Relaxed structures from a DFT study of these cases:
- bulk polar (Pca21) HfO2; stress-free
- bulk fcc Cu; stress-free
- a shorted capacitor of polar (Pca21) HfO2 (111) between Cu(111) electrodes; 6 cation planes thick, fcc Cu strained to fit the film, abrupt single-domain model

They can include metastable forms, forms that only their symmetry keeps from distorting, and reference structures, such as a clean host or a free molecule. Many lattices were held, and may come from another functional. Learned potentials proposed many of the starting structures, and made any amorphous part.

A periodic stack of film and electrode (45 Cu, 24 Hf and 48 O atoms), relaxed in r2SCAN+rVV10 with its third lattice vector free:
117
Lattice="-3.4706 6.1986 0 -7.2375 0 0 -1.3705 -1.0606 29.5119" pbc="T T T"
Hf -5.028 3.364 0.077
Hf -8.799 3.429 0.171
O -3.331 2.141 0.571
O -6.858 3.121 1.008
O -8.882 5.511 0.971
O -0.511 0.556 1.779
O -4.495 3.848 2.033
O -3.25 0.155 2.155
O -8.997 3.378 2.325
O -5.373 1.324 2.844
Hf -3.425 2.173 2.805
Hf -7.165 2.267 2.918
Hf -8.54 5.418 3.032
Hf -5.051 5.488 3.127
O -6.821 4.251 3.556
O -1.64 1.374 3.861
O -10.35 5.226 3.938
O -3.985 2.682 4.704
O -7.954 5.973 4.995
O -6.72 2.268 5.108
O -5.233 5.477 5.258
O -8.845 3.434 5.752
Hf -6.903 4.287 5.77
Hf -3.408 4.362 5.862
Hf -1.302 1.329 5.953
Hf -5.043 1.406 6.056
O -6.832 0.158 6.487
O -5.116 3.493 6.808
O -3.102 1.146 6.881
O -7.468 4.794 7.657
O -7.95 1.896 7.922
O -10.19 4.373 8.041
O -5.232 1.387 8.195
Hf -6.908 0.2 8.7
O -5.081 5.548 8.684
Hf -3.414 0.274 8.808
Hf -4.774 3.439 8.887
Hf -8.517 3.516 9.005
O -3.064 2.267 9.424
O -6.571 3.265 9.828
O -8.599 5.602 9.756
O -7.48 0.713 10.593
O -4.18 4.016 10.838
O -2.952 0.269 10.982
O -8.696 3.498 11.143
O -5.084 1.454 11.608
Hf -3.147 2.312 11.626
Hf -6.879 2.381 11.741
Hf -8.245 5.554 11.846
Hf -4.741 5.615 11.939
O -6.527 4.371 12.405
O -8.607 1.522 12.699
O -10.043 5.377 12.772
O -3.74 2.897 13.45
O -4.157 -0.052 13.786
O -6.453 2.376 13.913
O -4.941 5.634 14.072
Hf -6.589 4.414 14.573
Hf -8.246 1.469 14.731
O -8.512 3.639 14.663
Hf -10.397 4.464 14.696
Hf -4.749 1.526 14.908
O -6.553 0.283 15.303
O -2.816 1.599 15.539
O -4.885 3.579 15.55
Cu -2.762 0.137 16.988
Cu -5.131 -0.001 17.209
Cu -7.522 0.081 17.173
Cu -5.045 4.153 17.515
Cu -7.451 4.129 17.565
Cu -9.864 4.12 17.746
Cu -6.308 2.024 18.14
Cu -8.699 2.018 18.162
Cu -3.931 2.005 18.213
Cu -1.489 -0.224 19.233
Cu -3.881 -0.221 19.29
Cu -6.303 -0.202 19.37
Cu -6.215 3.837 19.821
Cu -8.623 3.829 19.872
Cu -3.83 3.841 19.856
Cu -7.499 1.701 20.412
Cu -5.09 1.713 20.425
Cu -2.673 1.702 20.399
Cu -7.459 -0.513 21.518
Cu -5.03 -0.516 21.509
Cu -2.624 -0.516 21.484
Cu -9.8 3.546 22.078
Cu -7.369 3.54 22.072
Cu -4.962 3.546 22.092
Cu -8.662 1.411 22.612
Cu -6.238 1.404 22.644
Cu -3.838 1.406 22.653
Cu -6.181 -0.802 23.722
Cu -3.774 -0.807 23.717
Cu -1.369 -0.805 23.71
Cu -6.103 3.241 24.3
Cu -3.707 3.246 24.346
Cu -8.527 3.261 24.285
Cu -7.394 1.104 24.818
Cu -2.57 1.13 24.837
Cu -4.973 1.138 24.941
Cu -6.008 5.044 25.921
Cu -10.865 5.083 25.913
Cu -8.415 5.1 25.939
Cu -7.254 2.945 26.473
Cu -9.674 3.028 26.523
Cu -4.869 2.961 26.709
Cu -8.555 0.825 26.912
Cu -6.16 0.759 27.039
Cu -3.745 0.709 27.058
O -9.155 3.597 28.379
O -2.406 0.675 28.628
O -4.629 3.308 28.827
O -6.858 0.282 28.925
Hf -8.594 -0.925 29.418
O -6.779 4.37 29.404
Hf -5.14 -0.939 29.497
